Relaxed structures from a DFT study of interstitial H in In4AsP3 (P-43m)

They can include metastable forms and reference structures, such as a clean host or a free molecule. Learned potentials proposed many of the starting structures, and made any amorphous part.

A periodic cell (As6HIn24P18, charge +1), relaxed in r2SCAN+rVV10:
49
Lattice="-5.9341 -5.9341 5.9341 -5.9341 5.9341 5.9341 -5.9341 0 -11.8683" pbc="T T T"
In -7.448 -1.508 -10.328
In -7.558 1.479 -7.332
P -8.834 -2.906 -5.982
As -5.927 0.012 -5.934
P -8.958 2.998 -5.883
In -9.972 -4.75 -4.77
In -7.393 -1.493 -4.393
In -10.376 1.491 -4.407
H -11.454 -3.759 -3.556
P -8.891 0.001 -2.969
P -2.953 -0.003 -2.959
P -5.904 2.937 -2.954
P -11.855 2.975 -2.974
P -12.09 -2.793 -2.761
In -7.397 -4.393 -1.495
In -4.409 -1.496 -1.493
In -13.334 1.507 -1.545
In -7.441 1.514 -1.501
In -10.375 4.421 -1.501
In -10.297 -1.469 -1.449
P -8.884 -2.976 0.013
As -11.869 0.008 0.014
As -5.935 0 -0.007
As -0.04 -0.012 -0.027
P -8.902 2.977 -0.005
In -10.339 -4.439 1.515
In -13.317 -1.56 1.521
In -7.439 -1.488 1.507
In -10.344 1.514 1.511
In -4.436 1.502 1.499
In -7.44 4.434 1.502
P -5.939 -2.959 2.95
P -5.948 2.951 2.947
P -14.76 -0.038 3.009
P -8.898 0.004 2.969
P -2.982 0.005 2.975
P -11.835 2.975 2.973
In -7.449 -4.386 4.403
In -10.362 -1.496 4.419
In -4.463 -1.503 4.405
In -7.445 1.512 4.43
In -4.459 4.402 4.395
P -8.919 -2.97 5.926
As -11.861 -0.001 5.935
As -5.939 -0.001 5.938
P -8.887 2.977 5.944
In -7.528 -1.448 7.399
In -10.366 1.523 7.431
P -8.936 0.027 8.919

A periodic cell (As6HIn24P18, charge -1), relaxed in r2SCAN+rVV10:
49
Lattice="-5.9341 -5.9341 5.9341 -5.9341 5.9341 5.9341 -5.9341 0 -11.8683" pbc="T T T"
In -7.415 1.451 -7.465
P -8.844 -2.988 -6.041
P -8.88 2.928 -5.991
As -5.92 -0.054 -5.936
In -10.327 1.49 -4.46
In -13.303 4.427 -4.476
In -7.455 -1.601 -4.405
In -4.391 1.44 -4.426
In -10.157 -4.309 -4.29
H -8.857 -3.138 -3.001
P -11.911 -2.983 -2.988
P -8.871 0.002 -2.997
P -2.897 -0.035 -2.972
P -11.848 2.921 -3.001
P -5.888 2.922 -2.994
In -7.596 -4.29 -1.721
In -10.29 -1.594 -1.582
In -13.348 1.444 -1.568
In -4.358 -1.534 -1.52
In -7.41 1.491 -1.536
In -10.356 4.352 -1.504
As -11.823 -0.05 -0.057
As -5.906 -0.037 -0.026
P -8.857 2.925 -0.006
P -8.899 -2.987 0.05
As -17.687 0.057 0.057
In -13.32 -1.583 1.446
In -7.376 4.435 1.445
In -7.408 -1.54 1.505
In -10.317 1.448 1.472
In -4.398 1.487 1.48
P -5.901 -3.009 2.936
P -14.807 -0.169 2.937
P -2.937 -0.034 2.918
P -11.754 2.953 2.925
P -5.904 2.958 2.935
P -8.865 -0.036 2.957
In -7.375 -4.47 4.435
In -10.376 -1.502 4.419
In -4.396 -1.538 4.369
In -7.407 1.489 4.395
As -11.93 0.066 5.809
P -8.896 -2.992 5.883
As -5.9 -0.038 5.9
P -8.848 2.941 5.925
In -7.447 -1.538 7.394
In -10.365 1.458 7.371
P -8.905 -0.036 8.845
In -10.362 -1.502 10.358

A periodic cell (As6HIn24P18, atomic moments summing to 0.5 μB), relaxed in r2SCAN+rVV10:
49
Lattice="-5.9341 -5.9341 5.9341 -5.9341 5.9341 5.9341 -5.9341 0 -11.8683" pbc="T T T"
In -7.423 1.47 -7.472
P -8.86 -2.987 -5.992
P -8.881 2.936 -5.973
As -5.911 -0.021 -5.95
In -10.326 1.475 -4.455
In -13.325 4.414 -4.464
In -10.277 -4.405 -4.398
In -7.413 -1.553 -4.449
H -8.856 -3.265 -2.985
P -11.872 -2.98 -2.99
P -8.87 -0.031 -2.998
P -2.92 -0.033 -2.983
P -11.842 2.932 -3
P -5.9 2.932 -2.991
In -7.475 -4.394 -1.605
In -13.353 1.465 -1.555
In -10.331 -1.542 -1.541
In -4.38 -1.533 -1.518
In -7.418 1.475 -1.539
In -10.358 4.376 -1.508
P -8.887 -2.983 0.001
As -17.739 0.017 0.006
As -11.835 -0.021 -0.034
As -5.902 -0.023 -0.028
P -8.861 2.938 -0.02
In -10.321 -4.47 1.501
In -13.325 -1.562 1.454
In -7.398 -1.535 1.484
In -10.312 1.466 1.481
In -4.395 1.488 1.476
In -7.395 4.426 1.458
P -5.897 -3.003 2.935
P -14.81 -0.101 2.937
P -8.865 -0.038 2.945
P -2.938 -0.03 2.927
P -11.797 2.952 2.928
P -5.9 2.96 2.928
In -7.4 -4.454 4.409
In -10.351 -1.521 4.406
In -4.402 -1.53 4.388
In -7.404 1.49 4.379
P -8.88 -2.988 5.893
As -11.874 0.025 5.858
As -5.904 -0.018 5.894
P -8.85 2.941 5.909
In -7.421 -1.527 7.391
In -10.334 1.478 7.39
P -8.886 -0.033 8.859
In -10.346 -1.517 10.345

A periodic cell (As6HIn24P18, charge +1), relaxed in r2SCAN+rVV10:
49
Lattice="-5.9341 -5.9341 5.9341 -5.9341 5.9341 5.9341 -5.9341 0 -11.8683" pbc="T T T"
P -8.896 -0.053 -8.894
In -10.346 4.401 -7.453
In -7.463 1.452 -7.432
P -8.916 -3.05 -5.984
As -11.837 -0.035 -5.906
As -5.94 -0.027 -5.92
P -8.881 2.953 -5.934
In -7.399 -1.659 -4.517
In -10.369 -4.475 -4.444
In -4.394 1.446 -4.428
In -10.363 1.549 -4.434
P -9.049 -0.273 -3.12
P -11.914 -3.059 -2.989
P -11.865 2.956 -2.957
P -2.946 -0.008 -2.941
H -8.141 0.235 -2.18
In -10.456 -1.659 -1.476
In -4.397 -1.547 -1.538
In -13.369 1.458 -1.543
In -10.369 4.442 -1.526
In -7.102 1.877 -1.204
P -8.891 -3.012 -0.001
As -5.896 -0.05 0.01
As -11.85 -0.02 -0.019
P -8.932 3.008 0.046
In -13.386 -1.486 1.49
In -7.453 -1.538 1.509
In -10.336 1.446 1.518
In -4.381 1.475 1.529
In -7.415 4.437 1.558
P -5.931 -2.99 2.949
P -11.792 -2.913 2.906
P -14.829 -0.01 2.966
P -8.84 0.002 2.971
P -11.847 2.914 2.964
P -5.91 2.932 2.964
In -7.412 -4.436 4.437
In -10.289 -1.482 4.428
In -4.433 -1.542 4.418
In -13.357 1.471 4.431
In -7.393 1.495 4.457
P -8.89 -2.995 5.928
As -11.853 -0.036 5.933
P -8.898 2.938 5.931
As -5.931 5.886 5.921
In -7.443 -1.54 7.441
In -10.353 1.48 7.438
In -7.441 4.398 7.432
P -8.896 -0.036 8.883

A periodic cell (As6HIn24P18, charge +1), relaxed in r2SCAN+rVV10:
49
Lattice="-5.9341 -5.9341 5.9341 -5.9341 5.9341 5.9341 -5.9341 0 -11.8683" pbc="T T T"
In -7.453 -1.48 -10.336
In -7.449 1.514 -7.451
P -8.842 -2.869 -5.998
As -11.855 0.033 -5.928
As -5.936 0.034 -5.932
P -8.891 2.994 -5.947
In -10.696 -4.033 -4.812
In -7.428 -1.453 -4.39
In -10.351 1.546 -4.431
H -9.592 -5.238 -3.419
P -5.924 -2.94 -2.962
P -2.985 0.019 -2.989
P -14.84 0.057 -2.961
P -8.892 0.052 -2.967
P -11.854 3.002 -2.969
P -11.905 -2.883 -2.944
In -10.321 -1.461 -1.512
In -4.417 -1.478 -1.502
In -13.344 1.519 -1.526
In -7.426 1.538 -1.499
In -7.342 -4.354 -1.398
In -10.388 4.369 -1.403
P -8.899 -2.93 0.012
As -11.844 0.035 -0.004
As -5.931 0.02 -0.004
P -8.878 2.951 0.052
In -10.363 -4.392 1.508
In -13.326 -1.511 1.456
In -7.439 -1.463 1.518
In -10.347 1.512 1.545
In -4.442 1.556 1.477
In -7.431 4.453 1.525
P -2.968 0.061 2.928
P -11.858 -2.937 2.973
P -5.937 -2.93 2.975
P -8.886 0.026 2.992
P -5.927 2.991 2.972
P -14.647 -0.143 3.204
In -7.48 -4.404 4.383
In -10.346 -1.478 4.429
In -4.425 -1.42 4.374
In -7.428 1.54 4.44
P -8.891 -2.938 5.928
P -8.887 3.003 5.938
As -5.965 5.916 5.88
As -11.816 0.008 5.987
In -7.482 -1.429 7.432
In -10.351 1.569 7.455
In -10.325 -1.492 10.326

A periodic cell (As6HIn24P18, charge -1), relaxed in r2SCAN+rVV10:
49
Lattice="-5.9341 -5.9341 5.9341 -5.9341 5.9341 5.9341 -5.9341 0 -11.8683" pbc="T T T"
In -7.415 1.448 -7.438
P -8.875 -2.981 -6.061
As -11.84 -0.028 -5.957
P -8.89 2.942 -5.982
As -11.763 -5.862 -5.871
As -5.983 -0.083 -5.876
In -10.34 1.512 -4.452
In -13.312 4.443 -4.468
In -4.42 1.444 -4.437
In -10.171 -4.286 -4.286
In -7.544 -1.662 -4.319
H -8.822 -3.081 -3.071
P -11.915 -2.971 -2.962
P -8.905 0.028 -2.963
P -2.912 -0.013 -2.969
P -11.857 2.945 -2.992
In -7.57 -4.313 -1.673
In -13.361 1.464 -1.572
In -10.344 -1.541 -1.539
In -4.362 -1.513 -1.509
In -7.42 1.512 -1.526
In -10.389 4.381 -1.47
P -8.927 -2.979 0.032
As -11.865 -0.015 -0.016
As -5.918 -0.021 -0.019
P -8.868 2.945 0.003
In -13.354 -1.565 1.477
In -7.427 -1.539 1.493
In -10.319 1.469 1.487
In -4.406 1.504 1.485
In -7.392 4.44 1.467
P -11.832 -2.995 2.945
P -5.914 -2.996 2.928
P -2.945 -0.012 2.923
P -5.91 2.968 2.949
P -14.834 -0.138 2.968
P -8.867 -0.027 2.957
P -11.753 2.95 2.959
In -7.38 -4.459 4.435
In -10.376 -1.494 4.418
In -4.414 -1.517 4.359
In -7.413 1.495 4.404
As -11.922 0.056 5.838
P -8.898 -2.981 5.887
P -8.851 2.957 5.93
In -7.449 -1.536 7.405
In -10.362 1.475 7.378
P -8.91 -0.028 8.847
In -10.369 -1.486 10.368

A periodic cell (As6HIn24P18, charge -1), relaxed in r2SCAN+rVV10:
49
Lattice="-5.9341 -5.9341 5.9341 -5.9341 5.9341 5.9341 -5.9341 0 -11.8683" pbc="T T T"
In -7.464 1.456 -7.431
P -8.885 -2.965 -6.056
P -8.923 2.954 -5.972
As -5.979 -0.054 -5.894
As -11.766 -5.836 -5.835
In -7.537 -1.609 -4.359
In -10.374 1.526 -4.445
In -4.439 1.463 -4.422
In -10.152 -4.226 -4.228
H -8.943 -3.044 -3.051
P -11.976 -2.967 -2.958
P -8.921 0.041 -2.976
P -2.947 -0.01 -2.952
P -5.934 2.946 -2.983
P -11.892 2.955 -2.988
In -7.542 -4.37 -1.607
In -10.327 -1.582 -1.583
In -13.374 1.461 -1.555
In -4.411 -1.518 -1.509
In -7.452 1.517 -1.516
In -10.403 4.386 -1.484
P -8.932 -2.989 0.035
As -11.854 -0.034 -0.04
As -5.95 -0.015 -0.01
P -8.902 2.953 0.012
In -13.367 -1.549 1.464
In -7.463 -1.526 1.504
In -10.365 1.475 1.489
In -4.443 1.512 1.498
In -7.431 4.439 1.489
P -5.958 -2.988 2.946
P -2.984 -0.011 2.931
P -14.833 -0.128 2.977
P -8.905 -0.014 2.966
P -11.819 2.95 2.961
P -5.943 2.975 2.966
In -10.394 -1.503 4.419
In -4.447 -1.516 4.371
In -7.445 1.499 4.419
In -7.402 -4.47 4.462
In -4.473 4.463 4.451
P -8.929 -2.983 5.897
As -11.914 0.033 5.88
As -5.94 -0.023 5.925
P -8.887 2.968 5.936
In -7.495 -1.522 7.412
In -10.385 1.5 7.408
In -7.406 4.462 7.399
P -8.942 -0.016 8.866

A periodic cell (As12HIn48P36, charge +1), relaxed in r2SCAN+rVV10:
97
Lattice="5.9341 11.8683 5.9341 5.9341 5.9341 -11.8683 -5.9341 11.8683 -5.9341" pbc="T T T"
P 2.965 11.866 -14.829
In 4.41 13.37 -13.362
In 1.478 16.276 -13.372
In 4.431 25.25 -13.365
As 5.937 11.862 -11.861
P 2.966 14.846 -11.866
As 0.003 17.809 -11.865
As 5.944 17.794 -11.856
P 2.982 20.753 -11.854
In 4.333 10.429 -10.406
In 1.496 13.39 -10.377
In 7.437 13.381 -10.356
In -1.515 16.299 -10.367
In 4.426 16.299 -10.354
In 7.445 19.312 -10.354
In 4.434 22.235 -10.352
In 1.506 19.309 -10.345
H 6.346 8.131 -9.531
P -0.009 8.907 -8.897
P -2.968 11.871 -8.901
P 2.932 11.899 -8.886
P 5.937 14.837 -8.899
P 0.019 14.861 -8.923
P 2.971 17.802 -8.895
P 8.906 17.8 -8.893
P 0.001 20.768 -8.894
P 5.932 20.763 -8.901
P 2.962 23.736 -8.904
P 5.935 26.683 -8.898
P 5.705 9.081 -8.693
In -1.453 13.375 -7.501
In 7.425 22.233 -7.451
In 1.486 10.367 -7.439
In 7.505 10.404 -7.383
In 4.429 13.385 -7.442
In 1.519 16.297 -7.436
In 7.438 16.301 -7.436
In 4.426 19.314 -7.438
In 1.507 22.234 -7.44
In 4.416 25.236 -7.437
In 4.308 7.405 -7.333
P -2.898 14.884 -5.988
P 2.965 2.971 -5.938
As -0.006 5.938 -5.934
P -2.97 8.902 -5.93
P 2.91 8.923 -5.875
As -0.009 11.875 -5.923
As 5.929 11.874 -5.925
P 2.972 14.833 -5.93
P 8.903 14.843 -5.928
As 0.006 17.802 -5.94
As 5.928 17.8 -5.932
P 2.967 20.773 -5.936
P 8.881 20.761 -5.939
As 5.931 23.736 -5.933
In -4.031 13.029 -4.779
In 1.483 7.421 -4.396
In -1.453 10.301 -4.428
In 4.43 10.364 -4.41
In 1.523 13.371 -4.427
In 7.438 13.386 -4.419
In -1.463 16.311 -4.398
In 4.425 16.298 -4.424
In 10.355 16.277 -4.389
In 1.519 19.304 -4.438
In 7.418 19.311 -4.423
In 4.423 22.231 -4.432
P 2.971 5.929 -2.957
P 2.971 11.868 -2.958
P 0.029 14.835 -2.963
P 5.925 14.833 -2.964
P -2.959 17.805 -2.97
P 2.97 17.804 -2.966
P 8.883 17.801 -2.964
P -0.006 20.751 -2.986
P 0.009 8.879 -2.926
P -2.896 11.816 -2.92
In 1.477 4.431 -1.535
In 4.427 7.446 -1.503
In 1.519 10.364 -1.498
In -1.46 13.399 -1.49
In 4.426 13.379 -1.501
In 1.521 16.306 -1.498
In 7.421 16.288 -1.505
In 4.422 19.312 -1.509
In 1.508 22.194 -1.547
P 2.968 8.896 0.009
As 5.934 11.867 -0.001
P 2.965 14.833 0.005
As 0 17.8 0.002
In 4.427 10.366 1.504
In 7.445 13.373 1.494
In 4.415 16.305 1.497
In 1.511 19.301 1.505
P 5.932 14.837 2.942
In 4.418 13.411 4.399
As 5.9 11.836 5.899

A periodic cell (As12HIn48P36, charge -1), relaxed in r2SCAN+rVV10:
97
Lattice="5.9341 11.8683 5.9341 5.9341 5.9341 -11.8683 -5.9341 11.8683 -5.9341" pbc="T T T"
In 1.491 16.24 -13.363
As 0.001 11.869 -11.868
As 0.007 17.801 -11.874
As 5.927 23.731 -11.873
P 2.977 14.821 -11.85
P 2.939 20.785 -11.783
In 4.404 10.366 -10.369
In 1.513 13.374 -10.353
In -1.501 16.303 -10.362
In 4.452 16.346 -10.404
In 1.494 19.3 -10.324
In 4.428 22.239 -10.337
P 0.008 8.907 -8.904
P 5.857 8.913 -8.879
P 2.967 11.874 -8.892
P 8.902 11.907 -8.897
P 0.012 14.841 -8.906
P 5.93 14.862 -8.919
P 2.967 17.788 -8.89
P 5.941 20.765 -8.9
P 2.953 23.744 -8.893
P 5.91 26.685 -8.907
In 7.489 10.304 -7.49
In -1.496 13.366 -7.473
In 4.449 13.383 -7.451
In 4.396 7.433 -7.432
In 1.508 10.37 -7.435
In 1.49 16.314 -7.42
In 7.447 16.3 -7.448
In 4.423 19.311 -7.446
In 1.497 22.229 -7.441
In 7.441 22.226 -7.445
In 4.411 25.242 -7.436
As 5.964 11.857 -5.968
P -2.943 14.846 -6.012
P 2.978 14.835 -5.952
P 2.963 2.972 -5.926
As 0.001 5.935 -5.931
P 2.963 8.907 -5.922
As -0.005 11.868 -5.926
P 8.912 14.858 -5.923
As -0.038 17.789 -5.899
As 5.937 17.805 -5.936
P 2.961 20.765 -5.937
P 8.901 20.764 -5.946
As -5.844 11.965 -5.843
In 10.4 16.339 -4.453
In 1.517 7.44 -4.42
In -1.494 10.307 -4.443
In 4.447 10.378 -4.441
In 1.544 13.367 -4.437
In 7.435 13.377 -4.445
In -1.56 16.233 -4.372
In 4.426 16.296 -4.436
In 1.487 19.31 -4.431
In 7.446 19.312 -4.429
In 4.423 22.224 -4.435
In -4.255 13.53 -4.257
P -2.967 5.936 -2.967
P 2.977 5.939 -2.967
P 0.019 8.888 -2.957
P 5.915 8.9 -2.954
P -2.969 11.731 -2.968
P 2.978 11.854 -2.964
H -2.959 14.716 -2.967
P 5.93 14.832 -2.971
P 0.087 14.851 -2.99
P 2.975 17.811 -2.979
P 8.894 17.789 -2.969
P 0.01 20.792 -2.954
P 2.965 23.722 -2.974
In -1.694 13.549 -1.693
In 1.501 4.431 -1.529
In -1.503 7.44 -1.504
In 4.418 7.447 -1.482
In 1.464 10.412 -1.48
In 4.423 13.377 -1.509
In 1.534 16.306 -1.503
In 7.433 16.291 -1.51
In -1.508 19.332 -1.507
In 4.433 19.308 -1.521
In 1.481 22.273 -1.467
As -0.1 11.977 -0.098
As 0.007 5.929 0.006
P 2.948 8.927 -0.003
As 5.931 11.87 0.005
P 2.968 14.83 0.01
P 2.96 20.752 -0.022
In 1.508 7.46 1.509
In 4.419 10.365 1.515
In 1.471 13.346 1.472
In 7.439 13.377 1.514
In 4.424 16.292 1.508
In 1.501 19.306 1.502
P 2.964 11.883 2.966
P 5.922 14.83 2.968
In 4.456 13.344 4.456

A periodic cell (As12HIn48P36, atomic moments summing to 0.5 μB), relaxed in r2SCAN+rVV10:
97
Lattice="5.9341 11.8683 5.9341 5.9341 5.9341 -11.8683 -5.9341 11.8683 -5.9341" pbc="T T T"
As 0.021 17.83 -17.779
In 1.542 19.346 -16.257
P 2.963 17.742 -14.836
In 4.426 13.373 -13.373
In 1.488 16.271 -13.358
In 4.381 19.355 -13.419
In 4.424 25.251 -13.375
As -0.001 11.87 -11.868
As 5.935 11.87 -11.865
P 2.971 14.831 -11.861
As -0.003 17.803 -11.865
As 5.903 17.836 -11.897
As 5.93 23.739 -11.87
P 2.957 20.78 -11.836
In 4.415 10.368 -10.367
In 1.505 13.375 -10.358
In 7.44 13.383 -10.36
In -1.51 16.297 -10.358
In 4.429 16.312 -10.372
In 7.429 19.308 -10.37
In 1.497 19.307 -10.347
In 4.43 22.24 -10.349
P 0 8.903 -8.902
P 5.904 8.909 -8.894
P -2.967 11.867 -8.902
P 2.965 11.873 -8.898
P 8.899 11.876 -8.901
P 0.003 14.84 -8.901
P 5.931 14.846 -8.908
P 2.964 17.801 -8.898
P 8.898 17.811 -8.902
P 5.933 20.769 -8.899
P 2.96 23.743 -8.898
P 5.925 26.698 -8.906
In -1.501 13.372 -7.451
In 4.415 7.438 -7.434
In 1.507 10.362 -7.441
In 7.445 10.352 -7.448
In 4.43 13.384 -7.446
In 1.499 16.305 -7.434
In 7.442 16.3 -7.444
In 4.424 19.31 -7.44
In 10.366 19.306 -7.434
In 1.503 22.233 -7.44
In 7.439 22.23 -7.44
In 4.421 25.244 -7.437
P -2.962 14.842 -5.961
P 2.964 2.97 -5.931
As -0.001 5.937 -5.932
P 2.965 8.906 -5.929
As 0.001 11.869 -5.935
As 5.938 11.873 -5.944
P 2.968 14.841 -5.939
P 8.903 14.844 -5.932
As -0.013 17.806 -5.927
As 5.934 17.804 -5.936
P 2.965 20.771 -5.935
P 8.899 20.768 -5.937
In 1.508 7.441 -4.425
In -1.493 10.338 -4.442
In 4.432 10.37 -4.432
In 1.52 13.373 -4.434
In 7.438 13.38 -4.431
In -1.516 16.284 -4.418
In 4.427 16.299 -4.429
In 10.368 16.309 -4.431
In 1.5 19.315 -4.428
In 7.44 19.31 -4.427
In 4.426 22.23 -4.429
P -2.968 5.933 -2.966
P 2.968 5.938 -2.966
P 0.004 8.897 -2.96
P 5.927 8.907 -2.964
P 2.968 11.868 -2.966
H -2.951 14.531 -2.953
P 0.032 14.846 -2.973
P 5.931 14.837 -2.967
P 2.969 17.81 -2.972
P 8.898 17.801 -2.966
P 0 20.778 -2.963
In 1.5 4.433 -1.516
In 4.42 7.449 -1.5
In 1.494 10.378 -1.502
In 4.427 13.376 -1.507
In 1.519 16.306 -1.501
In 7.437 16.296 -1.506
In 4.429 19.31 -1.51
In 1.5 22.243 -1.497
P 2.958 8.913 0
As 5.932 11.87 0.002
P 2.968 14.835 0.003
P 2.961 20.765 -0.006
In 4.422 10.366 1.51
In 7.44 13.376 1.509
In 4.427 16.296 1.507
In 1.505 19.306 1.507
P 5.93 14.834 2.967

A periodic cell (As12HIn48P36, charge +1), relaxed in r2SCAN+rVV10:
97
Lattice="5.9341 11.8683 5.9341 5.9341 5.9341 -11.8683 -5.9341 11.8683 -5.9341" pbc="T T T"
P 0.001 14.84 -14.841
In 1.511 16.297 -13.388
P 2.975 8.903 -11.87
P 2.95 14.779 -11.916
As 0.02 17.791 -11.85
As 5.931 17.8 -11.869
P 2.988 20.78 -11.874
In 4.465 16.185 -10.454
In 4.437 10.359 -10.357
In 1.504 13.35 -10.366
In -1.52 16.298 -10.361
In 1.481 19.384 -10.388
In 4.408 22.282 -10.382
P 2.791 17.569 -9.074
P 5.994 20.841 -8.957
P 2.992 5.926 -8.881
P 0.006 8.903 -8.899
P 5.939 8.894 -8.895
P -3 11.878 -8.88
P 2.969 11.858 -8.902
P -0.052 14.776 -8.923
P 5.941 14.819 -8.897
P 2.966 23.769 -8.909
H 3.709 18.12 -8.129
In 7.462 16.302 -7.481
In 1.497 22.282 -7.466
In 4.446 7.44 -7.425
In 1.515 10.359 -7.433
In 7.44 10.363 -7.447
In -1.535 13.354 -7.416
In 4.426 13.358 -7.444
In 1.407 16.18 -7.409
In 7.507 22.285 -7.445
In 4.432 25.261 -7.442
In 4.766 19.707 -7.115
As 0.007 5.935 -5.937
P -2.964 8.909 -5.936
P 2.975 8.894 -5.931
As -5.932 11.868 -5.933
As 0.005 11.863 -5.931
As 5.938 11.86 -5.933
P -2.97 14.839 -5.926
P 2.971 14.82 -5.932
P 8.895 14.849 -5.944
As -0.001 17.799 -5.94
As 5.973 17.782 -5.902
P 2.921 20.838 -5.883
As 5.927 23.724 -5.947
In 1.51 7.442 -4.428
In -1.503 10.362 -4.427
In 4.424 10.364 -4.431
In -4.427 13.376 -4.426
In 1.508 13.364 -4.419
In 7.431 13.393 -4.445
In -1.509 16.294 -4.422
In 4.391 16.303 -4.416
In 10.363 16.298 -4.435
In 1.5 19.28 -4.409
In 7.488 19.317 -4.388
In 4.43 22.283 -4.368
P 0.003 2.974 -2.968
P -2.938 5.946 -3.004
P 2.965 5.933 -2.966
P 0.012 8.907 -2.971
P -2.965 11.867 -2.971
P 2.975 11.865 -2.965
P 0.003 14.832 -2.97
P 5.931 14.851 -2.983
P -2.963 17.798 -2.964
P -0.004 20.765 -2.98
P 5.931 8.912 -2.948
P 2.969 17.808 -2.946
In 1.509 4.428 -1.506
In -1.479 7.425 -1.535
In 4.416 7.437 -1.508
In 1.514 10.364 -1.511
In -1.506 13.37 -1.52
In 4.428 13.387 -1.524
In 1.497 16.294 -1.507
In 7.437 16.299 -1.512
In -1.515 19.319 -1.516
In 4.435 19.32 -1.497
In 1.491 22.218 -1.505
As 0.005 5.929 0.003
P 2.966 8.899 0
As 5.932 11.887 -0.003
P 2.964 14.832 -0.011
P 8.899 14.84 -0.006
As 0.005 17.822 -0.009
In 1.518 7.429 1.504
In 4.434 10.36 1.489
In 1.535 13.347 1.491
In 7.44 13.391 1.504
In 4.437 16.285 1.486
In 1.511 19.325 1.5
P 2.994 11.873 2.962
In 4.443 13.383 4.428

A periodic cell (As6HIn24P18, charge +1), relaxed in r2SCAN+rVV10:
49
Lattice="-5.9341 -5.9341 5.9341 -5.9341 5.9341 5.9341 -5.9341 0 -11.8683" pbc="T T T"
As -5.944 0.003 -11.856
In -10.373 -1.526 -7.421
In -7.63 1.413 -7.327
As -5.893 0.039 -5.979
P -8.866 -2.962 -5.939
P -8.944 2.997 -5.904
In -10.259 -4.51 -4.465
In -7.413 -1.483 -4.442
In -10.387 1.482 -4.402
In -13.371 4.415 -4.429
H -11.36 -1.919 -3.9
P -11.713 -2.943 -3.002
P -5.916 -2.949 -2.984
P -8.881 0.001 -2.969
P -2.957 -0.011 -2.966
P -11.865 2.973 -2.966
P -5.918 2.95 -2.964
P -14.86 0.013 -2.92
In -7.397 -4.418 -1.515
In -4.415 -1.508 -1.504
In -13.343 1.512 -1.504
In -7.437 1.514 -1.508
In -10.335 4.416 -1.527
In -10.252 -1.486 -1.404
P -8.84 -2.998 0.038
As -11.853 -0.005 0.004
As -5.946 -0.016 -0.014
P -8.901 2.964 -0.003
In -10.335 -4.424 1.526
In -13.332 -1.525 1.514
In -7.421 -1.5 1.531
In -10.348 1.508 1.513
In -4.475 1.496 1.497
In -7.445 4.426 1.497
P -2.999 -0.015 2.94
P -5.922 -2.972 2.975
P -14.776 -0.025 2.981
P -8.897 -0.002 2.97
P -5.945 2.962 2.962
In -7.426 -4.435 4.411
In -10.366 -1.499 4.416
In -7.45 1.513 4.424
In -4.473 4.426 4.427
P -8.939 -3.017 5.906
As -11.855 -0.006 5.94
As -5.963 -0.014 5.941
P -8.899 2.965 5.94
In -7.624 -1.462 7.376
In -10.361 1.511 7.44

A periodic cell (As6HIn24P18, charge -1), relaxed in r2SCAN+rVV10:
49
Lattice="-5.9341 -5.9341 5.9341 -5.9341 5.9341 5.9341 -5.9341 0 -11.8683" pbc="T T T"
P -8.865 -0.009 -8.875
In -10.302 -1.509 -7.372
In -7.405 1.508 -7.416
P -8.841 -2.981 -5.898
As -11.822 -0.012 -5.882
As -5.897 -0.011 -5.921
P -8.864 2.986 -5.923
In -10.312 -4.421 -4.38
In -13.391 -1.459 -4.365
In -7.388 -1.514 -4.401
In -10.323 1.526 -4.41
In -13.295 4.425 -4.38
P -11.855 -2.955 -2.953
P -8.861 0 -2.948
P -2.941 -0.011 -2.925
P -11.816 2.958 -2.915
In -16.22 -1.459 -1.526
In -10.343 -1.508 -1.492
In -13.398 1.469 -1.542
In -7.407 1.522 -1.483
In -10.297 4.437 -1.488
In -7.311 -4.379 -1.389
In -4.415 -1.554 -1.433
P -8.912 -2.974 0.019
As -17.731 -0.01 0.046
As -11.865 0 -0.009
As -5.886 0.043 0.022
P -8.878 2.951 0.033
H -5.847 -3.064 0.119
In -10.327 -4.448 1.532
In -7.327 -1.585 1.47
In -13.352 -1.487 1.537
In -10.333 1.473 1.518
In -4.388 1.531 1.538
In -7.424 4.383 1.572
P -8.838 -0.029 2.949
P -11.839 -2.979 2.965
P -14.767 0.035 3.025
P -11.809 2.956 2.961
P -5.886 2.956 3.021
P -5.926 -2.947 3.109
In -10.283 -1.553 4.409
In -7.387 1.459 4.438
In -7.408 -4.465 4.492
As -11.844 -0.152 5.935
P -8.76 2.99 5.929
P -8.846 -2.975 5.97
In -10.597 1.762 7.199
P -8.986 0.103 8.808

A periodic cell (As6HIn24P18, charge +1), relaxed in HSE06:
49
Lattice="-5.9341 -5.9341 5.9341 -5.9341 5.9341 5.9341 -5.9341 0 -11.8683" pbc="T T T"
In -7.452 -1.512 -10.328
In -7.559 1.478 -7.331
P -8.832 -2.907 -5.984
As -5.927 0.012 -5.933
P -8.957 2.998 -5.882
In -9.959 -4.764 -4.782
In -7.393 -1.494 -4.393
In -10.376 1.491 -4.409
H -11.456 -3.759 -3.584
P -8.888 0.002 -2.97
P -2.947 0 -2.961
P -5.906 2.94 -2.955
P -11.855 2.976 -2.974
P -12.101 -2.776 -2.748
In -7.398 -4.397 -1.495
In -4.408 -1.492 -1.497
In -13.333 1.506 -1.544
In -7.437 1.511 -1.498
In -10.374 4.418 -1.496
In -10.294 -1.463 -1.446
P -8.883 -2.978 0.013
As -11.868 0.01 0.014
As -5.934 -0.003 -0.004
As -0.04 -0.017 -0.024
P -8.897 2.974 -0.004
In -10.339 -4.439 1.516
In -13.316 -1.557 1.518
In -7.444 -1.486 1.509
In -10.345 1.516 1.509
In -4.438 1.502 1.5
In -7.438 4.433 1.502
P -5.941 -2.959 2.948
P -14.763 -0.045 3.01
P -8.901 0.007 2.971
P -2.984 0.004 2.975
P -11.835 2.974 2.975
P -5.946 2.952 2.951
In -7.447 -4.388 4.406
In -10.361 -1.496 4.421
In -4.463 -1.505 4.405
In -7.445 1.512 4.431
In -4.457 4.403 4.397
P -8.918 -2.97 5.929
As -11.861 0 5.936
As -5.938 -0.002 5.937
P -8.891 2.978 5.94
In -7.533 -1.44 7.4
In -10.367 1.525 7.43
P -8.938 0.03 8.921
